Relaxed structures from a DFT study of these cases:
- the reaction Ga(acnac)2* + Hacnac(g) → Ga(acnac)3* + H* (on O) (acnac = 4-iminopent-2-en-2-olate) at a top Ga atom (originally bonded to 3 O) on bare β-Ga2O3(010)
- a top Ga atom (originally bonded to 3 O) carrying 3 acnac (the surface has 3 H on its O atoms; acnac = 4-iminopent-2-en-2-olate) on bare β-Ga2O3(010)
- the etch reaction 1/2 Ga2O3(s) + 3 Hacnac(g) → Ga(acnac)3(g) + 1.5 H2O(g) (acnac = 4-iminopent-2-en-2-olate) of bulk Ga2O3 (C2/m)
- a top Ga atom (originally bonded to 3 O) carrying 2 acnac (the surface has 2 H on its O atoms; acnac = 4-iminopent-2-en-2-olate) on bare β-Ga2O3(010)
- the reaction Ga(acnac)3* + 3 H* (on O) → Ga vacancy holding 3 H + Ga(acnac)3(g) (acnac = 4-iminopent-2-en-2-olate) at a top Ga atom (originally bonded to 3 O) on bare β-Ga2O3(010)
- the reaction Ga* + 3 Hacnac(g) → Ga vacancy holding 3 H + Ga(acnac)3(g) (acnac = 4-iminopent-2-en-2-olate) at a top Ga atom (originally bonded to 3 O) on bare β-Ga2O3(010)

They can include metastable forms and reference structures, such as a clean host or a free molecule. Learned potentials proposed many of the starting structures, and made any amorphous part.

A slab (C15Ga48H27N3O75), relaxed in r2SCAN+rVV10 with the first 40 atoms held:
168
Lattice="11.595 0 0 -2.9132 11.8541 0 0 0 27.5" pbc="T T F"
O 1.456 0.069 6.014
O 7.253 0.069 6.014
O 1.499 3.641 6.036
O 7.296 3.641 6.036
O 4.134 3.983 6
O 9.931 3.983 6
O -1.263 7.878 6
O 4.535 7.878 6
O 1.372 8.219 6.035
O 7.17 8.219 6.035
O 1.416 11.791 6.014
O 7.213 11.791 6.014
Ga 1.415 1.8 6.404
Ga 7.213 1.8 6.404
Ga -0.049 4.481 6.366
Ga 5.748 4.481 6.366
Ga 2.92 7.38 6.366
Ga 8.718 7.38 6.366
Ga 1.456 10.06 6.404
Ga 7.253 10.06 6.404
Ga 4.34 0.983 7.488
Ga 10.137 0.983 7.488
Ga 3.006 4.064 7.471
Ga 8.803 4.064 7.471
Ga -0.135 7.796 7.471
Ga 5.663 7.796 7.471
Ga -1.469 10.877 7.488
Ga 4.329 10.877 7.488
O 0.099 5.854 7.574
O 5.896 5.854 7.574
O 2.772 6.006 7.574
O 8.57 6.006 7.574
O 0.068 2.008 7.723
O 5.866 2.008 7.723
O 2.818 2.07 7.684
O 8.616 2.07 7.684
O 0.053 9.79 7.684
O 5.85 9.79 7.684
O 2.803 9.852 7.722
O 8.6 9.852 7.722
O 4.195 4.078 9.034
O 4.283 0.015 9.116
O 10.11 0.002 9.082
O 1.575 3.88 9.097
O 7.353 3.88 9.13
O 9.984 4.087 9.053
O -1.33 7.766 9.062
O 4.517 7.787 9.079
O 1.302 7.982 9.137
O -1.422 11.84 9.104
O 4.34 11.832 9.114
Ga 1.347 1.893 9.231
Ga 0.017 4.904 9.17
Ga 5.81 4.927 9.175
Ga 8.653 6.892 9.229
Ga 2.887 6.972 9.177
O 7.149 7.989 9.175
Ga 1.533 9.959 9.194
Ga 7.132 1.886 9.27
Ga 7.331 9.956 9.28
Ga 2.997 4.044 10.496
Ga 8.801 3.983 10.541
Ga 10.138 1.039 10.567
O 8.606 2.073 10.57
Ga -0.177 7.78 10.551
Ga 5.725 7.881 10.623
O 0.062 9.783 10.621
O 5.877 9.815 10.604
Ga 4.334 10.812 10.648
Ga 4.309 1.023 10.653
O 0.152 1.901 10.719
O 2.777 2.072 10.653
O 0.046 5.893 10.685
O 2.855 5.961 10.691
O 5.91 5.963 10.654
O 2.708 9.975 10.736
Ga -1.479 10.881 10.658
O 5.917 1.876 10.765
O 8.677 5.895 10.776
O 8.502 10.058 10.817
O 4.25 4.005 11.974
O 10.028 3.813 12.137
O 1.516 3.903 12.057
O -1.276 7.867 12.135
O 4.54 7.943 12.132
O 1.482 8 12.145
Ga 1.348 9.965 12.075
O 1.644 0.032 12.197
O 4.331 0.005 12.245
O 7.425 0.027 12.217
O 9.969 0.2 12.249
O 7.249 3.784 12.151
Ga 5.801 4.978 12.205
Ga 3.021 6.978 12.236
H 8.429 0.067 12.312
Ga 1.324 1.931 12.301
Ga -0.054 4.91 12.267
O 7.247 8.03 12.27
Ga 8.736 6.931 12.375
Ga 6.825 1.881 12.475
Ga 7.58 9.992 12.529
Ga 2.961 4.14 13.285
H 5.226 10.302 13.319
Ga 10.139 1.679 13.367
Ga 8.628 4.138 13.416
Ga 0.133 7.707 13.476
O 0.262 9.627 13.606
O 6.004 9.81 13.606
O 2.795 2.395 13.74
O -0.041 5.927 13.718
O 2.843 5.896 13.74
O 5.746 5.931 13.681
Ga 5.747 7.805 13.676
Ga -1.176 10.797 13.718
Ga 4.11 1.099 13.753
O 0.203 1.98 13.805
O 5.719 1.833 13.926
O 8.552 2.341 13.908
O 8.653 5.853 13.855
O 8.817 10.069 13.9
O 2.801 0.103 14.858
O 4.014 8.147 14.877
H 3.244 10.843 15.014
H 2.244 0.865 15.09
H 5.067 5.354 15.11
H 7.635 7.236 15.362
O 1.138 7.6 15.388
N 6.784 7.792 15.362
Ga 2.819 6.45 15.611
H 2.124 9.661 15.699
H -1.426 8.819 15.772
C 4.19 9.119 15.763
C 3.095 10.131 15.839
H 1.853 3.956 15.893
N 4.462 5.469 15.947
N 1.593 4.92 16.087
C 0.175 7.48 16.292
H -0.014 2.937 16.369
C 6.496 8.456 16.437
H 10.146 3.974 16.481
C -0.636 8.717 16.531
C 5.308 9.239 16.544
H -0.007 9.605 16.472
H 6.311 3.644 16.55
C 0.399 5.034 16.586
H 7.106 5.208 16.587
H 3.12 10.7 16.768
C -0.434 3.818 16.855
C -0.169 6.304 16.895
C 6.374 4.582 17.108
C 5.047 5.289 17.101
H 5.298 10.007 17.308
O 2.825 7.208 17.41
H -1.041 6.312 17.537
H 8.218 7.712 17.482
H -1.128 8.673 17.501
C 7.441 8.465 17.601
H 7.918 9.446 17.671
H -0.512 3.641 17.931
H 6.731 4.384 18.117
C 4.518 5.789 18.315
C 3.511 6.743 18.393
H 6.903 8.289 18.534
H 5.022 5.523 19.233
H 3.383 8.449 19.647
C 3.182 7.376 19.713
H 2.114 7.264 19.912
H 3.754 6.952 20.536
